Relaxed surfaces of WZr15N16O9 (R3)

Miller indices refer to the conventional cell with roughly a = 14.3 Å, c = 8.7 Å. A slab's termination, or an adsorbate's site, needn't be the most stable one. Unless it was free, the lattice is the bulk crystal's, which may come from another functional.

A (0001) slab (64 N, 36 O, 4 W and 60 Zr atoms), relaxed in PBEsol with the first 76 atoms held:
164
Lattice="14.2761 0 0 7.138 12.3635 0 0 0 25.5509" pbc="T T F"
N 7.443 0.051 10.612
N 3.461 5.892 10.612
N 10.511 6.42 10.612
N 10.424 0.003 10.702
N 1.928 3.335 10.702
N 9.062 9.026 10.702
O 14.593 6.013 10.771
O 12.187 9.082 10.771
O 16.048 9.631 10.771
W 7.138 4.121 10.869
Zr 5.683 1.19 11.182
Zr 10.404 4.327 11.182
Zr 5.327 6.846 11.182
Zr 12.669 6.985 11.156
Zr 16.169 7.479 11.156
Zr 13.99 10.263 11.156
Zr 12.271 0.86 11.432
Zr 1.747 1.306 11.432
Zr 14.359 3.998 11.436
Zr 7.396 10.197 11.432
Zr 10.559 10.293 11.436
Zr 17.91 10.436 11.436
Zr 8.901 1.303 11.528
Zr 3.816 4.003 11.528
Zr 8.697 7.057 11.528
N 14.276 8.242 11.835
N 14.06 1.953 11.863
N 19.831 11.199 11.863
N 8.938 11.574 11.863
O 12.381 4.909 11.954
O 18.11 8.267 11.954
O 12.337 11.55 11.954
O 3.833 1.723 12.103
O 10.867 2.458 12.103
O 6.714 8.182 12.103
N 7.064 2.329 12.253
N 8.727 4.953 12.253
N 5.623 5.081 12.253
N 15.977 7.205 13.298
N 12.527 7.288 13.298
N 14.324 10.234 13.298
N 14.581 4.172 13.511
N 10.599 10.014 13.511
N 17.649 10.541 13.511
N 9.062 0.784 13.601
N 3.286 4.124 13.601
N 9.066 7.456 13.601
O 12.187 0.84 13.669
O 1.772 1.389 13.669
O 7.455 10.135 13.669
W 14.276 8.242 13.768
Zr 13.99 2.021 14.055
Zr 12.821 5.311 14.081
Zr 17.542 8.448 14.081
Zr 12.465 10.968 14.081
Zr 19.807 11.106 14.055
Zr 9.031 11.601 14.055
Zr 7.396 1.955 14.331
Zr 10.559 2.05 14.335
Zr 3.634 2.194 14.335
Zr 5.133 4.981 14.331
Zr 8.885 5.427 14.331
Zr 7.221 8.119 14.335
Zr 16.039 5.424 14.427
Zr 10.954 8.124 14.427
Zr 15.835 11.178 14.427
N 0 0 14.734
N 5.555 2.957 14.762
N 8.938 3.332 14.762
N 6.922 6.075 14.762
O 3.834 0.025 14.853
O 12.337 3.308 14.853
O 5.243 9.03 14.853
O 10.972 5.845 15.002
O 18.005 6.579 15.002
O 13.852 12.303 15.002
N 14.254 1.798 7.401
N 19.868 11.446 7.401
N 8.706 11.483 7.401
O 7.307 1.899 7.774
N 10.594 1.865 7.794
N 3.456 2.256 7.794
O 5.129 5.086 7.774
O 8.978 5.378 7.774
N 7.364 8.243 7.794
N 16.162 4.929 7.919
N 10.463 8.266 7.919
N 16.203 11.532 7.919
W 0 0 8.073
Zr 3.138 0.251 8.325
Zr 12.49 2.592 8.325
Zr 5.449 2.851 8.324
Zr 9.082 3.294 8.324
Zr 6.883 6.218 8.324
Zr 5.786 9.521 8.325
Zr 15.871 2.924 8.514
Zr 8.872 9.52 8.514
Zr 18.085 12.283 8.514
Zr 17.728 6.055 8.581
Zr 10.655 6.347 8.581
Zr 14.445 12.326 8.581
Zr 14.601 5.976 8.716
Zr 12.15 9.094 8.716
Zr 16.076 9.657 8.716
N 12.735 7.022 8.894
N 16.103 7.517 8.894
N 13.99 10.187 8.894
N 7.138 4.121 8.991
O 5.25 0.747 9.094
O 11.004 4.174 9.094
O 5.16 7.443 9.094
O 13.842 4.004 9.223
O 18.163 9.986 9.223
O 10.823 10.737 9.223
N 1.581 0.857 9.408
N 12.743 0.941 9.408
N 7.09 10.566 9.408
N 8.863 3.076 10.373
N 5.371 3.15 10.373
N 7.181 6.137 10.373
N 14.196 6.472 15.138
N 15.849 9.058 15.138
N 12.783 9.197 15.138
N 14.299 2.118 16.11
N 8.96 11.284 16.11
N 19.569 11.325 16.11
N 10.576 1.764 16.399
N 3.378 2.322 16.399
N 7.46 8.277 16.399
O 7.532 1.868 16.537
O 4.99 4.906 16.537
N 16.261 4.926 16.469
O 8.892 5.589 16.537
N 10.412 8.181 16.469
N 16.155 11.62 16.469
W 0 0 16.74
Zr 5.629 2.868 16.905
Zr 8.978 3.441 16.905
Zr 6.807 6.055 16.905
Zr 3.31 0.226 17.03
Zr 12.425 2.753 17.03
Zr 10.919 6.225 17.024
Zr 17.702 6.344 17.024
Zr 5.679 9.384 17.03
Zr 14.207 12.159 17.024
Zr 15.695 2.876 17.224
Zr 14.505 6.124 17.208
Zr 12.327 9.103 17.208
Zr 15.996 9.5 17.208
Zr 8.919 9.697 17.224
Zr 18.214 12.154 17.224
O 5.339 0.857 17.623
O 10.865 4.195 17.623
O 5.211 7.312 17.623
N 7.138 4.121 17.733
N 12.647 7.089 17.694
N 16.09 7.408 17.694
N 14.092 10.23 17.694
O 13.998 4.162 17.819
O 17.949 10.041 17.819
O 10.882 10.523 17.819
N 1.53 0.837 17.853
N 12.786 0.906 17.853
N 7.098 10.62 17.853

A (01-12) slab (48 N, 27 O, 3 W and 45 Zr atoms), relaxed in PBEsol with the first 48 atoms held:
123
Lattice="8.7372 0 0 0 14.2761 0 0 0 27.1958" pbc="T T F"
Zr 0.044 0.286 11.401
O 6.634 10.442 11.492
Zr 8.628 6.88 11.64
O 6.504 7.562 11.604
N 2.254 13.971 11.602
Zr 8.717 3.717 11.675
Zr 0.115 10.642 11.722
N 2.179 10.99 11.671
N 5.264 1.749 12.435
N 0.693 8.721 12.379
N 5.186 12.575 12.407
Zr 3.14 1.455 12.518
N 1.047 5.338 12.503
O 0.994 1.939 12.581
Zr 2.745 9.143 12.644
N 5.322 5.21 12.776
Zr 3.166 5.391 12.792
Zr 3.132 12.513 12.882
W 6.008 0 13.195
N 3.634 7.355 13.413
N 8.044 14.228 13.412
N 7.765 3.677 13.54
O 3.337 3.305 13.563
Zr 6.099 11.01 13.559
O 7.826 6.821 13.73
Zr 5.705 7.055 13.688
N 8.262 10.903 13.715
Zr 5.678 3.322 13.777
O 4.03 10.547 13.807
N 3.859 0.074 13.906
Zr 8.475 1.811 14.395
Zr 8.615 8.745 14.415
O 6.392 9.033 14.479
Zr 0.344 5.245 14.579
O 1.984 9.227 14.748
N 1.954 12.352 14.665
N 6.455 1.515 14.819
N 6.334 12.687 14.777
Zr 8.559 12.717 14.791
O 2.502 5.366 14.93
N 0.839 7.138 15.473
Zr 2.97 7.424 15.503
O 0.823 3.304 15.594
O 0.692 0.424 15.706
N 5.18 6.833 15.704
Zr 2.816 14.018 15.742
N 5.105 3.852 15.773
Zr 2.905 10.855 15.777
N 8.578 6.882 7.394
O 3.656 0.527 7.566
Zr 6.058 3.427 7.6
N 7.921 3.805 7.676
Zr 5.441 14.108 7.722
Zr 5.97 10.702 7.775
N 6.507 1.499 8.109
N 6.928 12.42 8.081
N 2.592 5.539 8.23
N 2.512 8.666 8.235
Zr 0.373 8.446 8.407
Zr 0.364 5.467 8.607
O 6.988 9.219 8.551
Zr 8.561 2.121 8.739
N 2.297 12.338 8.761
Zr 0.258 12.427 8.835
N 0.638 0.254 9.169
W 3.092 7.145 9.222
N 5.014 7.087 9.212
N 5.344 3.765 9.426
N 4.863 10.848 9.364
Zr 2.711 14.191 9.437
Zr 3.179 4.014 9.51
O 0.541 10.416 9.461
Zr 2.721 10.423 9.644
O 4.883 13.88 9.63
O 1.191 3.378 9.687
N 1.017 7.148 9.875
Zr 5.571 8.83 10.24
Zr 5.604 1.61 10.389
O 3.522 1.901 10.374
N 7.762 5.198 10.51
O 7.768 2.121 10.573
Zr 6.121 12.344 10.58
N 3.453 5.502 10.733
Zr 5.709 5.617 10.687
N 3.579 8.721 10.738
O 8.321 12.505 10.747
N 6.659 0.002 11.302
Zr 3.049 3.548 15.861
N 8.055 5.337 16.407
N 8.169 9.081 16.366
N 3.525 1.567 16.505
Zr 6.042 8.663 16.576
O 3.967 9.234 16.619
N 3.983 12.511 16.63
Zr 5.694 2.072 16.9
N 8.26 12.439 16.873
Zr 6.104 12.516 17.041
Zr 6.017 5.422 17.127
W 0.065 7.104 17.383
N 1.846 10.869 17.509
Zr 8.677 0.113 17.552
N 2.741 7.141 17.603
O 6.371 10.55 17.595
Zr 0.223 3.931 17.651
N 6.589 0.256 17.778
O 6.972 3.342 17.752
N 2.441 3.738 17.824
N 6.957 7.301 17.783
Zr 8.516 10.336 17.769
O 1.932 13.865 17.801
Zr 2.744 1.574 18.438
O 0.64 1.836 18.471
Zr 2.599 9.187 18.467
N 0.619 5.729 18.644
N 0.665 8.647 18.696
Zr 3.267 12.344 18.699
O 4.786 2.033 18.844
N 4.843 5.409 18.776
Zr 2.871 5.533 18.76
O 5.326 12.599 19.029
Zr 5.347 0.26 19.607
O 3.316 10.607 19.694
N 3.439 14.252 19.771

A (40-41) slab (64 N, 36 O, 4 W and 60 Zr atoms), relaxed in PBEsol with the first 75 atoms held:
164
Lattice="14.2266 0 0 7.0636 12.3491 0 0 0 25.8267" pbc="T T F"
N 21.103 12.156 10.584
O 7.071 0.282 10.713
N 16.162 9.375 10.697
O 5.529 2.717 10.844
N 10.957 6.105 10.808
N 19.634 9.558 10.833
N 13.941 6.335 10.904
O 3.78 0.002 10.965
N 12.421 9.041 11.024
O 8.795 9.533 11.105
Zr 15.987 11.461 11.188
Zr 14.006 1.91 11.308
Zr 10.51 8.116 11.273
W 14.586 8.461 11.345
Zr 12.633 11.103 11.256
Zr 8.772 11.658 11.299
Zr 6.94 8.227 11.409
Zr 10.67 1.892 11.544
Zr 9.186 4.998 11.478
Zr 19.352 11.523 11.633
Zr 3.474 2.111 11.65
Zr 5.328 4.893 11.711
Zr 12.522 4.946 11.693
Zr 15.75 5.295 11.677
Zr 17.887 8.517 11.655
Zr 7.362 2.177 11.794
O 8.65 7.066 11.944
N 3.338 4.165 12.03
N 5.349 7.002 12.005
N 16.124 7.33 12.086
N 1.621 1.292 12.181
N 7.28 4.279 12.223
N 14.417 10.329 12.165
N 14.292 3.837 12.257
O 17.516 10.527 12.441
N 9.04 0.992 12.502
N 12.386 1.157 12.492
O 10.746 3.818 12.462
O 12.192 11.382 13.325
N 10.74 8.31 13.392
O 8.967 11.212 13.445
N 14.015 8.044 13.496
N 9.074 5.263 13.61
O 7.046 8.519 13.626
N 3.868 1.994 13.72
N 12.546 5.446 13.745
N 6.852 2.223 13.816
O 19.731 10.954 13.756
N 5.332 4.929 13.936
O 17.982 8.239 13.878
O 15.934 5.422 14.017
Zr 8.899 7.35 14.101
Zr 3.422 4.005 14.185
Zr 5.545 6.991 14.168
Zr 15.91 7.547 14.211
Zr 13.981 10.148 14.22
Zr 14.079 4.115 14.321
W 7.498 4.349 14.257
Zr 2.097 0.886 14.391
Zr 12.263 7.411 14.545
Zr 10.645 10.13 14.456
Zr 5.434 0.834 14.606
Zr 12.467 0.781 14.624
Zr 8.662 1.184 14.589
Zr 10.798 4.406 14.567
Zr 17.676 10.348 14.562
Zr 7.337 10.414 14.706
N 10.476 0.054 14.942
N 12.488 2.89 14.917
O 15.788 2.954 14.857
N 9.036 3.219 14.999
N 0.192 0.167 15.135
N 7.329 6.217 15.077
N 15.822 9.53 15.094
N 14.267 12.074 15.169
N 1.693 0.828 7.59
N 3.567 4.157 7.564
O 5.3 7.157 7.618
O 14.144 4.317 7.819
O 16.097 7.207 7.751
N 7.009 3.953 7.855
N 12.569 0.824 8.009
N 5.377 1.242 8.016
N 17.998 10.274 7.965
O 8.935 1.301 8.125
O 10.839 4.052 8.058
N 6.891 10.581 8.077
O 12.539 6.819 8.152
Zr 12.768 2.86 8.448
Zr 15.998 3.397 8.39
Zr 3.582 6.038 8.384
Zr 17.692 12.24 8.38
W 0.253 0.071 8.527
Zr 8.861 3.41 8.487
Zr 6.774 5.958 8.548
Zr 6.926 0.147 8.645
Zr 5.141 3.26 8.595
Zr 3.547 0.402 8.687
Zr 5.409 9.071 8.669
Zr 16.397 9.103 8.687
Zr 10.671 6.107 8.808
Zr 14.481 6.306 8.791
Zr 12.429 8.926 8.938
N 10.357 8.258 9.049
Zr 8.6 9.474 8.955
N 12.549 11.012 9.019
O 15.683 11.193 9.007
N 14.496 2.163 9.346
N 8.758 5.423 9.339
N 14.377 8.425 9.337
N 9.118 11.395 9.289
N 7.199 7.97 9.37
O 3.212 2.25 9.514
N 16.136 5.116 9.567
N 5.209 5.248 9.594
O 17.908 7.937 9.565
N 10.762 0.085 10.433
O 12.189 3.118 10.407
O 8.986 2.958 10.54
O 10.406 6.425 15.365
N 9.047 9.218 15.425
N 12.378 9.386 15.413
O 10.753 12.029 15.388
O 5.071 7.313 16.215
N 6.937 3.937 16.3
N 3.551 4.282 16.309
O 16.124 7.073 16.276
N 2.128 1.227 16.477
O 14.178 4.378 16.524
N 5.531 1.325 16.639
O 12.632 6.758 16.633
N 18.09 10.284 16.587
N 6.802 10.4 16.67
N 12.22 0.877 16.879
O 10.993 4.104 16.872
Zr 12.677 2.861 16.975
Zr 8.766 3.471 17.032
Zr 17.524 12.223 17.001
W 0.63 0.324 17.118
O 8.787 1.342 17.1
Zr 16.011 3.291 17.21
Zr 6.941 6.073 17.241
Zr 14.048 12.239 17.21
Zr 5.061 3.397 17.314
Zr 16.19 9.188 17.256
Zr 10.547 6.374 17.381
Zr 14.609 6.391 17.43
Zr 5.389 8.918 17.401
Zr 3.755 0.309 17.489
Zr 12.457 9.12 17.505
Zr 8.611 9.417 17.493
Zr 3.543 6.085 17.599
O 15.777 11.125 17.813
N 8.823 5.385 17.867
N 10.543 8.321 17.91
N 12.421 11.171 17.862
N 14.419 1.972 17.968
N 7.146 8.06 18.031
N 14.393 8.373 18.022
N 8.888 11.535 18.069
N 5.293 5.229 18.245
O 17.761 8.171 18.23
O 3.576 2.252 18.283
N 16.046 5.205 18.303
